Relaxed surfaces of Ta3Al2N (P4132)

Miller indices refer to the conventional cell with roughly a = 7.0 Å. A slab's termination, or an adsorbate's site, needn't be the most stable one. Unless it was free, the lattice is the bulk crystal's, which may come from another functional.

A (111) slab with H added as an adsorbate (24 Al, 1 H, 12 N and 36 Ta atoms), relaxed in r2SCAN with the first 36 atoms held:
73
Lattice="9.9051 0 0 4.9526 8.5781 0 0 0 26.5952" pbc="T T F"
Al 9.083 2.637 6.239
Al 12.985 6.548 6.239
Al 7.648 7.971 6.239
Ta 11.16 4.403 6.903
Ta 8.138 5.289 6.903
Ta 10.417 7.463 6.903
N 6.087 0.755 7.345
N 2.563 2.929 7.345
N 6.208 4.894 7.345
Ta 4.03 1.478 7.57
Ta 6.61 2.751 7.57
Ta 4.218 4.349 7.57
Ta 8.218 0.4 7.973
Ta 1.19 1.261 7.973
Ta 5.449 6.917 7.973
Al 9.193 3.279 8.669
Al 12.374 6.322 8.669
Al 8.148 7.555 8.669
Al 9.905 5.719 9.064
N 0 0 9.382
Ta 5.752 0.036 9.472
Ta 2.108 3.579 9.472
Ta 6.998 4.963 9.472
Al 4.953 2.859 9.808
Al 3.18 1.023 10.244
Al 7.429 2.243 10.244
Al 4.249 5.312 10.244
Ta 10.299 1.657 10.829
Ta 6.191 7.408 10.829
Ta 13.226 8.091 10.829
N 11.143 3.574 11.473
Ta 9.061 4.257 11.473
N 7.429 5.719 11.473
Ta 11.593 5.719 11.473
Ta 9.061 7.181 11.473
N 11.143 7.863 11.473
Ta 5.34 1.201 12.128
Ta 3.323 3.352 12.127
Ta 6.192 4.027 12.128
Al 2.485 0.609 12.701
Al 8.131 1.844 12.702
Al 4.247 6.119 12.707
Al 4.952 8.572 13.145
Ta 10.708 2.837 13.494
N 4.958 2.864 13.498
Ta 7.026 6.447 13.516
Ta 11.996 7.846 13.495
Al 9.916 5.718 13.836
Al 8.136 3.882 14.33
Al 12.394 5.109 14.338
Al 9.188 8.17 14.33
Ta 6.181 1.682 14.868
Ta 3.328 2.374 14.855
Ta 5.337 4.511 14.874
N 7.464 0.023 15.489
Ta 9.07 1.477 15.523
N 1.246 2.131 15.488
N 6.173 6.451 15.533
Ta 6.635 8.57 15.509
Ta 13.986 7.117 15.559
Ta 11.071 6.963 16.14
Ta 10.363 4.094 16.151
Ta 8.258 6.138 16.216
Al 7.445 3.449 16.836
Al 4.239 0.407 16.851
Al 3.156 4.701 16.869
N 9.975 5.711 17.234
Al 4.946 2.858 17.285
Ta 7.095 0.746 17.371
Ta 2.028 2.042 17.361
Ta 5.736 5.69 17.382
Al 9.883 0.031 17.869
H 7.431 6.365 17.922

A (111) slab with N added as an adsorbate (24 Al, 13 N and 36 Ta atoms), relaxed in r2SCAN with the first 36 atoms held:
73
Lattice="9.9051 0 0 4.9526 8.5781 0 0 0 26.5952" pbc="T T F"
Al 0 0 6.227
Ta 7.089 0.754 6.734
Ta 2.061 2.062 6.734
Ta 5.708 5.762 6.734
Al 4.953 2.859 6.806
N 9.905 5.719 6.895
Al 4.247 0.401 7.262
Al 7.434 3.478 7.262
Al 3.176 4.699 7.262
Ta 10.382 4.084 7.956
Ta 8.251 6.123 7.956
Ta 11.082 6.949 7.956
N 7.459 0.022 8.61
Ta 9.076 1.481 8.563
N 1.242 2.107 8.61
N 6.156 6.449 8.61
Ta 13.989 7.12 8.563
Ta 6.65 8.555 8.563
Ta 6.182 1.686 9.236
Ta 3.321 2.381 9.236
Ta 5.354 4.511 9.236
Al 8.133 3.883 9.808
Al 12.381 5.102 9.808
Al 9.201 8.172 9.808
Al 9.905 5.719 10.244
N 4.953 2.859 10.601
Ta 10.693 2.859 10.601
Ta 7.035 6.466 10.601
Ta 11.987 7.831 10.601
Al 0 0 10.957
Al 2.476 0.617 11.393
Al 8.133 1.836 11.393
Al 4.249 6.125 11.393
Ta 5.347 1.202 11.979
Ta 3.32 3.347 11.979
Ta 6.191 4.029 11.979
N 11.134 3.562 12.618
Ta 9.055 4.253 12.611
N 7.424 5.732 12.618
Ta 11.599 5.715 12.611
Ta 9.061 7.187 12.611
N 11.158 7.861 12.618
Ta 10.279 1.646 13.308
Ta 6.191 7.43 13.308
Ta 13.244 8.079 13.308
Al 3.17 1.027 13.87
Al 7.429 2.231 13.869
Al 4.258 5.318 13.87
Al 4.952 2.859 14.275
Ta 5.746 0.032 14.62
Ta 2.109 3.585 14.619
Ta 7.004 4.959 14.619
N 4.953 8.577 14.755
Al 9.905 5.718 14.969
Al 9.184 3.291 15.436
Al 12.366 6.307 15.435
Al 8.164 7.554 15.436
Ta 8.185 0.396 16.125
Ta 1.203 1.29 16.126
Ta 5.468 6.89 16.125
Ta 4.057 1.47 16.552
Ta 6.602 2.778 16.552
Ta 4.197 4.327 16.552
N 6.083 0.762 16.753
N 2.572 2.927 16.753
N 6.202 4.886 16.752
Ta 11.093 4.457 17.2
Ta 8.219 5.318 17.201
Ta 10.402 7.376 17.2
Al 9.076 2.428 17.815
Al 13.168 6.647 17.814
Al 7.469 8.079 17.815
N 9.905 5.717 18.257

A (111) slab with N added as an adsorbate (24 Al, 13 N and 36 Ta atoms), relaxed in r2SCAN with the first 36 atoms held:
73
Lattice="9.9051 0 0 4.9526 8.5781 0 0 0 26.5952" pbc="T T F"
Al 0 0 6.227
Ta 7.089 0.754 6.734
Ta 2.061 2.062 6.734
Ta 5.708 5.762 6.734
Al 4.953 2.859 6.806
N 9.905 5.719 6.895
Al 4.247 0.401 7.262
Al 7.434 3.478 7.262
Al 3.176 4.699 7.262
Ta 10.382 4.084 7.956
Ta 8.251 6.123 7.956
Ta 11.082 6.949 7.956
N 7.459 0.022 8.61
Ta 9.076 1.481 8.563
N 1.242 2.107 8.61
N 6.156 6.449 8.61
Ta 13.989 7.12 8.563
Ta 6.65 8.555 8.563
Ta 6.182 1.686 9.236
Ta 3.321 2.381 9.236
Ta 5.354 4.511 9.236
Al 8.133 3.883 9.808
Al 12.381 5.102 9.808
Al 9.201 8.172 9.808
Al 9.905 5.719 10.244
N 4.953 2.859 10.601
Ta 10.693 2.859 10.601
Ta 7.035 6.466 10.601
Ta 11.987 7.831 10.601
Al 0 0 10.957
Al 2.476 0.617 11.393
Al 8.133 1.836 11.393
Al 4.249 6.125 11.393
Ta 5.347 1.202 11.979
Ta 3.32 3.347 11.979
Ta 6.191 4.029 11.979
N 11.127 3.567 12.612
Ta 9.06 4.258 12.619
N 7.427 5.727 12.62
Ta 11.594 5.718 12.616
Ta 9.061 7.177 12.627
N 11.156 7.861 12.621
Ta 10.281 1.644 13.313
Ta 6.187 7.421 13.301
Ta 13.242 8.086 13.316
Al 3.175 1.034 13.855
Al 7.437 2.235 13.869
Al 4.25 5.317 13.867
Al 4.959 2.863 14.255
Ta 5.752 0.041 14.62
Ta 2.101 3.58 14.613
Ta 6.979 4.963 14.623
N 0.017 0.006 14.753
Al 9.898 5.729 15.056
Al 9.192 3.28 15.437
Al 12.375 6.323 15.442
Al 8.143 7.559 15.409
Ta 8.219 0.418 16.137
Ta 5.433 6.906 16.11
Ta 1.175 1.281 16.182
Ta 4.046 1.486 16.488
Ta 6.605 2.746 16.537
Ta 4.237 4.35 16.53
N 2.576 2.93 16.72
N 6.104 0.727 16.757
N 6.239 4.874 16.763
Ta 11.191 4.364 17.183
Ta 8.167 5.329 17.275
Ta 10.339 7.441 17.298
Al 9.091 2.631 17.874
Al 13.017 6.526 17.868
Al 7.511 8.084 17.876
N 8.838 6.801 18.44

A (110) slab (16 Al, 8 N and 24 Ta atoms), relaxed in r2SCAN:
48
Lattice="7.004 0 0 0 9.9051 0 0 0 24.0171" pbc="T T F"
Al 4.788 0.046 7.575
Al 3.967 7.383 7.575
Ta 5.463 2.787 7.665
Ta 3.292 4.642 7.665
Al 2.894 1.863 8.079
Al 5.861 5.565 8.079
N 0.875 8.667 8.504
Ta 0.311 0.8 8.796
Ta 1.44 6.629 8.796
Ta 0.875 3.714 9.051
Ta 6.087 8.196 9.471
Ta 2.668 9.138 9.471
N 6.113 2.498 9.575
N 2.642 4.931 9.575
Ta 4.377 3.714 10.075
Ta 4.955 0.823 10.384
Ta 3.8 6.606 10.384
Al 2.272 1.764 10.696
Al 6.483 5.665 10.696
N 4.377 8.667 10.758
Al 0.486 0.021 11.472
Al 1.265 7.407 11.472
Ta 6.689 2.878 11.62
Ta 2.066 4.55 11.62
Ta 5.568 7.831 12.397
Ta 3.187 9.503 12.397
Al 3.988 2.455 12.545
Al 4.767 4.974 12.545
Al 5.774 0.713 13.321
N 0.875 3.714 13.259
Al 2.981 6.716 13.321
Ta 1.453 1.653 13.633
Ta 0.298 5.776 13.633
Ta 0.875 8.667 13.942
N 6.144 7.451 14.442
N 2.611 9.883 14.442
Ta 6.17 3.244 14.547
Ta 2.585 4.185 14.547
Ta 4.377 8.667 14.966
Ta 3.813 1.677 15.221
Ta 4.942 5.752 15.221
N 4.377 3.714 15.513
Al 6.396 0.613 15.938
Al 2.359 6.816 15.938
Al 1.286 2.43 16.442
Al 0.465 4.999 16.442
Ta 6.794 7.739 16.352
Ta 1.961 9.595 16.352

A (110) slab with H added as an adsorbate (16 Al, 1 H, 8 N and 24 Ta atoms), relaxed in r2SCAN with the first 24 atoms held:
49
Lattice="7.004 0 0 0 9.9051 0 0 0 24.0171" pbc="T T F"
Al 4.788 0.046 6.325
Al 3.967 7.383 6.325
Ta 5.463 2.787 6.415
Ta 3.292 4.642 6.415
Al 2.894 1.863 6.829
Al 5.861 5.565 6.829
N 0.875 8.667 7.254
Ta 0.311 0.8 7.546
Ta 1.44 6.629 7.546
Ta 0.875 3.714 7.801
Ta 6.087 8.196 8.221
Ta 2.668 9.138 8.221
N 6.113 2.498 8.325
N 2.642 4.931 8.325
Ta 4.377 3.714 8.825
Ta 4.955 0.823 9.134
Ta 3.8 6.606 9.134
Al 2.272 1.764 9.446
Al 6.483 5.665 9.446
N 4.377 8.667 9.508
Al 0.486 0.021 10.222
Al 1.265 7.407 10.222
Ta 6.689 2.878 10.37
Ta 2.066 4.55 10.37
Ta 5.567 7.839 11.147
Ta 3.188 9.496 11.146
Al 3.982 2.456 11.294
Al 4.773 4.973 11.294
N 0.875 3.715 12.008
Al 5.765 0.712 12.05
Al 2.99 6.717 12.051
Ta 1.448 1.639 12.398
Ta 0.303 5.79 12.398
Ta 0.876 8.667 12.706
N 6.13 7.452 13.199
N 2.626 9.883 13.199
Ta 6.165 3.254 13.289
Ta 2.59 4.176 13.289
Ta 4.377 8.667 13.735
Ta 3.805 1.671 13.979
Ta 4.95 5.759 13.979
N 4.378 3.715 14.26
Al 6.396 0.652 14.617
Al 2.359 6.778 14.618
Ta 6.821 7.768 15.142
Ta 1.934 9.567 15.142
Al 1.296 2.434 15.191
Al 0.455 4.997 15.191
H 0.875 8.668 16.498

A (110) slab with H added as an adsorbate (16 Al, 1 H, 8 N and 24 Ta atoms), relaxed in r2SCAN with the first 24 atoms held:
49
Lattice="7.004 0 0 0 9.9051 0 0 0 24.0171" pbc="T T F"
Al 4.788 0.046 6.325
Al 3.967 7.383 6.325
Ta 5.463 2.787 6.415
Ta 3.292 4.642 6.415
Al 2.894 1.863 6.829
Al 5.861 5.565 6.829
N 0.875 8.667 7.254
Ta 0.311 0.8 7.546
Ta 1.44 6.629 7.546
Ta 0.875 3.714 7.801
Ta 6.087 8.196 8.221
Ta 2.668 9.138 8.221
N 6.113 2.498 8.325
N 2.642 4.931 8.325
Ta 4.377 3.714 8.825
Ta 4.955 0.823 9.134
Ta 3.8 6.606 9.134
Al 2.272 1.764 9.446
Al 6.483 5.665 9.446
N 4.377 8.667 9.508
Al 0.486 0.021 10.222
Al 1.265 7.407 10.222
Ta 6.689 2.878 10.37
Ta 2.066 4.55 10.37
Ta 5.573 7.846 11.141
Ta 3.188 9.503 11.144
Al 3.987 2.456 11.295
Al 4.771 4.973 11.297
N 0.876 3.707 12.007
Al 5.776 0.71 12.071
Al 2.985 6.713 12.059
Ta 1.452 1.642 12.399
Ta 0.296 5.772 12.395
Ta 0.886 8.662 12.69
N 6.138 7.452 13.186
N 2.639 9.876 13.191
Ta 6.171 3.24 13.299
Ta 2.584 4.181 13.286
Ta 4.382 8.667 13.746
Ta 3.822 1.68 13.976
Ta 4.925 5.745 14.004
N 4.38 3.727 14.266
Al 2.302 6.794 14.623
Al 6.41 0.612 14.69
Ta 6.817 7.737 15.097
Ta 1.968 9.604 15.099
Al 1.297 2.432 15.199
Al 0.457 4.982 15.195
H 4.868 7.365 15.286

A (110) slab with N added as an adsorbate (16 Al, 9 N and 24 Ta atoms), relaxed in r2SCAN with the first 24 atoms held:
49
Lattice="7.004 0 0 0 9.9051 0 0 0 24.0171" pbc="T T F"
Al 4.788 0.046 6.325
Al 3.967 7.383 6.325
Ta 5.463 2.787 6.415
Ta 3.292 4.642 6.415
Al 2.894 1.863 6.829
Al 5.861 5.565 6.829
N 0.875 8.667 7.254
Ta 0.311 0.8 7.546
Ta 1.44 6.629 7.546
Ta 0.875 3.714 7.801
Ta 6.087 8.196 8.221
Ta 2.668 9.138 8.221
N 6.113 2.498 8.325
N 2.642 4.931 8.325
Ta 4.377 3.714 8.825
Ta 4.955 0.823 9.134
Ta 3.8 6.606 9.134
Al 2.272 1.764 9.446
Al 6.483 5.665 9.446
N 4.377 8.667 9.508
Al 0.486 0.021 10.222
Al 1.265 7.407 10.222
Ta 6.689 2.878 10.37
Ta 2.066 4.55 10.37
Ta 3.182 9.499 11.145
Ta 5.557 7.829 11.151
Al 3.987 2.464 11.291
Al 4.762 4.985 11.296
Al 5.773 0.704 12.04
N 0.88 3.717 12.002
Al 2.961 6.727 12.092
Ta 1.467 1.659 12.369
Ta 0.289 5.78 12.385
Ta 0.876 8.668 12.763
N 2.623 0.02 13.186
N 6.106 7.433 13.202
Ta 6.169 3.237 13.274
Ta 2.572 4.191 13.304
Ta 4.371 8.689 13.717
Ta 3.845 1.691 13.957
Ta 4.906 5.743 13.977
N 4.38 3.713 14.267
Al 6.418 0.647 14.584
Al 2.418 6.811 14.772
Ta 6.844 7.615 15.149
Al 1.311 2.427 15.189
Al 0.435 4.919 15.16
Ta 2.015 9.57 15.184
N 1.459 8.044 16.199

A (110) slab with N added as an adsorbate (16 Al, 9 N and 24 Ta atoms), relaxed in r2SCAN with the first 24 atoms held:
49
Lattice="7.004 0 0 0 9.9051 0 0 0 24.0171" pbc="T T F"
Al 4.788 0.046 6.325
Al 3.967 7.383 6.325
Ta 5.463 2.787 6.415
Ta 3.292 4.642 6.415
Al 2.894 1.863 6.829
Al 5.861 5.565 6.829
N 0.875 8.667 7.254
Ta 0.311 0.8 7.546
Ta 1.44 6.629 7.546
Ta 0.875 3.714 7.801
Ta 6.087 8.196 8.221
Ta 2.668 9.138 8.221
N 6.113 2.498 8.325
N 2.642 4.931 8.325
Ta 4.377 3.714 8.825
Ta 4.955 0.823 9.134
Ta 3.8 6.606 9.134
Al 2.272 1.764 9.446
Al 6.483 5.665 9.446
N 4.377 8.667 9.508
Al 0.486 0.021 10.222
Al 1.265 7.407 10.222
Ta 6.689 2.878 10.37
Ta 2.066 4.55 10.37
Ta 5.564 7.828 11.154
Ta 3.191 9.506 11.154
Al 3.987 2.454 11.294
Al 4.768 4.974 11.294
Al 5.772 0.7 12.042
N 0.875 3.714 12.004
Al 2.983 6.729 12.042
Ta 1.469 1.654 12.365
Ta 0.282 5.775 12.365
Ta 0.875 8.667 12.804
N 2.628 0.006 13.207
N 6.127 7.423 13.207
Ta 6.168 3.244 13.276
Ta 2.587 4.185 13.276
Ta 4.377 8.667 13.742
Ta 3.84 1.683 13.969
Ta 4.915 5.746 13.969
N 4.377 3.714 14.266
Al 6.398 0.679 14.578
Al 2.357 6.75 14.578
Al 1.3 2.461 15.183
Al 0.451 4.968 15.183
Ta 6.813 7.687 15.234
Ta 1.942 9.647 15.234
N 0.875 8.667 16.478
